Relaxed structures: P-3m1 SnSe2(0001) on C2/c LaNbO4(110)

8 cells of SnSe2(0001) on 3 of LaNbO4(110), with [14-50] along [1-1-2]; the film is strained by +2.0% and −4.5% in the plane and +2.0% along its normal. The learned potential PET-MAD placed the film on the substrate, for up to three pairs of terminations. DFT then relaxed up to 6 Å on each side of the interface, with the rest of the substrate held and the rest of the film rigid, and the same atoms of each slab alone.

The interface (24 La, 24 Nb, 96 O, 64 Se and 32 Sn atoms), relaxed in r2SCAN+rVV10:
240
Lattice="-7.5848 6.3679 0 -7.9931 -6.3679 0 0 0 57.6" pbc="T T F"
O -11.475 0.055 7.039
O -6.282 0.055 7.039
O -1.09 0.055 7.039
La -13.037 -1.843 7.362
La -7.844 -1.843 7.362
La -2.652 -1.843 7.362
O -7.003 -4.028 7.674
O -9.396 2.34 7.674
O -4.203 2.34 7.674
O -9.538 -3.375 7.965
O -4.345 -3.375 7.965
O -6.737 2.993 7.965
Nb -8.115 -5.416 8.302
Nb -10.507 0.952 8.302
Nb -5.315 0.952 8.302
O -14.363 -0.371 8.617
O -9.17 -0.371 8.617
O -3.977 -0.371 8.617
O -11.857 -1.847 9.272
O -6.665 -1.846 9.272
O -9.057 4.521 9.272
Nb -10.641 -3.285 9.486
Nb -5.449 -3.285 9.486
Nb -7.841 3.083 9.486
O -9.178 -5.236 9.889
O -11.57 1.132 9.889
O -6.377 1.132 9.889
O -6.517 -4.54 10.438
O -8.909 1.827 10.438
O -3.716 1.827 10.438
O -9.461 -2.556 10.715
O -4.268 -2.556 10.715
O -6.661 3.812 10.715
La -13.27 -0.455 10.837
La -8.078 -0.455 10.837
La -2.885 -0.455 10.837
La -8.271 -4.162 12.114
La -10.663 2.206 12.114
La -5.47 2.206 12.114
O -12.044 -2.099 12.191
O -6.851 -2.099 12.191
O -9.243 4.269 12.191
O -14.925 -0.103 12.621
O -9.732 -0.103 12.621
O -4.54 -0.103 12.621
O -12.329 0.564 12.944
O -7.136 0.564 12.944
O -1.943 0.564 12.944
Nb -10.867 -1.409 13.445
Nb -5.674 -1.409 13.445
Nb -8.066 4.959 13.445
O -9.69 -2.82 13.683
O -4.497 -2.82 13.683
O -6.889 3.548 13.683
O -7.055 -4.227 14.24
O -9.447 2.141 14.24
O -4.255 2.141 14.24
Nb -13.463 0.73 14.478
Nb -8.271 0.73 14.478
Nb -3.078 0.73 14.478
O -12.001 -1.243 14.98
O -6.809 -1.243 14.98
O -1.616 -1.243 14.98
O -14.598 -0.576 15.302
O -9.405 -0.576 15.302
O -4.213 -0.576 15.302
O -12.286 1.42 15.732
O -7.094 1.42 15.732
O -1.901 1.42 15.732
La -8.475 -2.885 15.809
La -10.867 3.483 15.809
La -5.674 3.483 15.809
La -11.071 -0.205 17.104
La -5.878 -0.205 17.104
La -0.686 -0.205 17.104
O -7.259 -4.51 17.181
O -9.652 1.858 17.181
O -4.459 1.858 17.181
O -10.14 -2.515 17.611
O -4.948 -2.514 17.611
O -7.34 3.853 17.611
O -12.737 -1.848 17.933
O -7.544 -1.847 17.933
O -2.352 -1.847 17.933
Nb -6.082 -3.82 18.434
Nb -8.475 2.548 18.434
Nb -3.282 2.548 18.434
O -12.49 1.137 18.673
O -7.298 1.137 18.673
O -2.105 1.137 18.673
O -15.048 -0.271 19.23
O -9.856 -0.271 19.23
O -4.663 -0.271 19.23
Nb -8.679 -1.682 19.468
Nb -3.486 -1.682 19.468
Nb -5.878 4.686 19.468
O -7.217 -3.654 19.969
O -9.609 2.714 19.969
O -4.417 2.714 19.969
O -9.813 -2.987 20.292
O -4.621 -2.987 20.292
O -7.013 3.381 20.292
O -12.694 -0.992 20.722
O -7.502 -0.992 20.722
O -2.309 -0.992 20.722
La -8.89 -5.295 20.811
La -11.281 1.072 20.811
La -6.088 1.071 20.816
La -11.478 -2.631 22.079
La -6.275 -2.628 22.087
La -8.67 3.742 22.087
O -10.09 -0.545 22.217
O -4.904 -0.54 22.222
O -7.301 5.829 22.213
O -13.011 1.449 22.511
O -7.815 1.444 22.525
O -2.623 1.446 22.518
O -7.965 -4.228 23.007
O -10.366 2.146 22.997
O -5.17 2.144 23.027
Nb -14.122 0.215 23.448
Nb -8.916 0.201 23.451
Nb -3.727 0.209 23.459
O -12.974 -1.283 23.627
O -2.57 -1.283 23.647
O -7.752 -1.281 23.656
O -10.375 -2.737 24.305
O -5.17 -2.739 24.332
O -7.58 3.625 24.331
Nb -9.069 -4.112 24.581
Nb -11.442 2.257 24.583
Nb -6.26 2.268 24.611
O -7.707 -6.043 24.943
O -10.085 0.336 24.938
O -4.892 0.326 24.953
O -12.634 0.899 25.187
O -7.431 0.901 25.237
O -2.262 0.899 25.198
La -11.742 -1.278 25.535
La -6.532 -1.279 25.573
La -8.943 5.087 25.574
O -8.111 -3.257 25.873
O -10.459 3.097 25.875
O -5.305 3.139 25.902
Se -3.738 -2.152 28.533
Se -9.446 0.977 28.53
Se -7.388 4.177 28.524
Se -11.471 -2.224 28.637
Se -7.601 -2.183 28.634
Se -13.34 1.018 28.554
Se -5.561 0.993 28.555
Se -1.656 1.028 28.574
Sn -15.319 -0.047 30.123
Sn -11.413 -0.027 30.149
Sn -9.379 3.132 30.087
Sn -5.673 -3.228 30.201
Sn -3.646 -0.066 30.153
Sn -7.523 -0.046 30.18
Sn -5.49 3.106 30.162
Sn -9.57 -3.259 30.258
Se -13.407 -1.109 31.715
Se -1.704 -1.123 31.715
Se -11.32 2.104 31.743
Se -7.473 2.111 31.731
Se -7.635 -4.305 31.781
Se -9.516 -1.088 31.778
Se -5.602 -1.093 31.792
Se -3.577 2.066 31.766
Se -11.473 -2.14 34.847
Se -7.579 -2.14 34.847
Se -3.684 -2.14 34.847
Se -13.318 1.044 34.847
Se -9.424 1.044 34.847
Se -5.53 1.044 34.847
Se -1.635 1.044 34.847
Se -7.375 4.228 34.847
Sn -9.568 -3.199 36.444
Sn -5.673 -3.199 36.444
Sn -15.307 -0.015 36.444
Sn -11.413 -0.015 36.444
Sn -7.518 -0.015 36.444
Sn -3.624 -0.015 36.444
Sn -9.363 3.168 36.444
Sn -5.469 3.168 36.444
Se -7.657 -4.262 38.038
Se -13.397 -1.078 38.038
Se -9.502 -1.078 38.038
Se -5.608 -1.078 38.038
Se -1.714 -1.078 38.038
Se -11.348 2.106 38.038
Se -7.453 2.106 38.038
Se -3.559 2.106 38.038
Se -11.473 -2.14 41.192
Se -7.579 -2.14 41.192
Se -3.684 -2.14 41.192
Se -13.318 1.044 41.192
Se -9.424 1.044 41.192
Se -5.53 1.044 41.192
Se -1.635 1.044 41.192
Se -7.375 4.228 41.192
Sn -9.568 -3.199 42.789
Sn -5.673 -3.199 42.789
Sn -15.307 -0.015 42.789
Sn -11.413 -0.015 42.789
Sn -7.518 -0.015 42.789
Sn -3.624 -0.015 42.789
Sn -9.363 3.168 42.789
Sn -5.469 3.168 42.789
Se -7.657 -4.262 44.382
Se -13.397 -1.078 44.382
Se -9.502 -1.078 44.382
Se -5.608 -1.078 44.382
Se -1.714 -1.078 44.382
Se -11.348 2.106 44.382
Se -7.453 2.106 44.382
Se -3.559 2.106 44.382
Se -11.462 -2.093 47.436
Se -7.568 -2.093 47.436
Se -3.673 -2.093 47.436
Se -13.307 1.091 47.436
Se -9.413 1.091 47.436
Se -5.518 1.091 47.436
Se -1.624 1.091 47.436
Se -7.364 4.275 47.436
Sn -9.552 -3.149 49.028
Sn -5.658 -3.149 49.028
Sn -15.292 0.035 49.028
Sn -11.397 0.035 49.028
Sn -7.503 0.035 49.028
Sn -3.608 0.035 49.028
Sn -9.348 3.219 49.028
Sn -5.454 3.219 49.028
Se -7.643 -4.205 50.611
Se -13.383 -1.021 50.611
Se -9.489 -1.021 50.611
Se -5.594 -1.021 50.611
Se -1.7 -1.021 50.611
Se -11.334 2.163 50.611
Se -7.439 2.163 50.611
Se -3.545 2.163 50.611

The strained slab of P-3m1 SnSe2(0001) alone (64 Se and 32 Sn atoms), relaxed in r2SCAN+rVV10:
96
Lattice="-7.5848 6.3679 0 -7.9931 -6.3679 0 0 0 35.84" pbc="T T F"
Se -11.486 -2.172 6.925
Se -7.592 -2.174 6.925
Se -3.698 -2.173 6.924
Se -13.331 1.01 6.926
Se -9.438 1.01 6.925
Se -5.543 1.011 6.925
Se -1.649 1.011 6.924
Se -7.387 4.196 6.924
Sn -9.575 -3.23 8.509
Sn -5.681 -3.229 8.51
Sn -15.315 -0.045 8.509
Sn -11.42 -0.045 8.51
Sn -7.527 -0.046 8.509
Sn -3.632 -0.045 8.509
Sn -9.371 3.138 8.509
Sn -5.477 3.139 8.509
Se -7.667 -4.286 10.1
Se -13.408 -1.101 10.1
Se -9.512 -1.102 10.1
Se -5.619 -1.102 10.1
Se -1.723 -1.102 10.1
Se -11.357 2.082 10.101
Se -7.463 2.081 10.1
Se -3.568 2.082 10.101
Se -11.489 -2.121 13.152
Se -7.594 -2.121 13.152
Se -3.7 -2.121 13.152
Se -13.334 1.063 13.152
Se -9.44 1.063 13.152
Se -5.545 1.063 13.152
Se -1.651 1.063 13.152
Se -7.39 4.247 13.152
Sn -9.583 -3.18 14.749
Sn -5.688 -3.18 14.749
Sn -15.323 0.004 14.749
Sn -11.428 0.004 14.749
Sn -7.534 0.004 14.749
Sn -3.639 0.004 14.749
Sn -9.379 3.188 14.749
Sn -5.484 3.188 14.749
Se -7.673 -4.243 16.342
Se -13.412 -1.059 16.342
Se -9.518 -1.059 16.342
Se -5.624 -1.059 16.342
Se -1.729 -1.059 16.342
Se -11.363 2.125 16.342
Se -7.469 2.125 16.342
Se -3.574 2.125 16.342
Se -11.489 -2.121 19.497
Se -7.594 -2.121 19.497
Se -3.7 -2.121 19.497
Se -13.334 1.063 19.497
Se -9.44 1.063 19.497
Se -5.545 1.063 19.497
Se -1.651 1.063 19.497
Se -7.39 4.247 19.497
Sn -9.583 -3.18 21.093
Sn -5.688 -3.18 21.093
Sn -15.323 0.004 21.093
Sn -11.428 0.004 21.093
Sn -7.534 0.004 21.093
Sn -3.639 0.004 21.093
Sn -9.379 3.188 21.093
Sn -5.484 3.188 21.093
Se -7.673 -4.243 22.687
Se -13.412 -1.059 22.687
Se -9.518 -1.059 22.687
Se -5.624 -1.059 22.687
Se -1.729 -1.059 22.687
Se -11.363 2.125 22.687
Se -7.469 2.125 22.687
Se -3.574 2.125 22.687
Se -11.478 -2.074 25.741
Se -7.583 -2.074 25.741
Se -3.689 -2.074 25.741
Se -13.323 1.11 25.741
Se -9.428 1.11 25.741
Se -5.534 1.11 25.741
Se -1.639 1.11 25.741
Se -7.379 4.294 25.741
Sn -9.568 -3.13 27.333
Sn -5.673 -3.13 27.333
Sn -15.307 0.054 27.333
Sn -11.413 0.054 27.333
Sn -7.518 0.054 27.333
Sn -3.624 0.054 27.333
Sn -9.364 3.238 27.333
Sn -5.469 3.238 27.333
Se -7.659 -4.186 28.916
Se -13.399 -1.002 28.916
Se -9.504 -1.002 28.916
Se -5.609 -1.002 28.916
Se -1.715 -1.002 28.916
Se -11.349 2.182 28.916
Se -7.455 2.182 28.916
Se -3.56 2.182 28.916
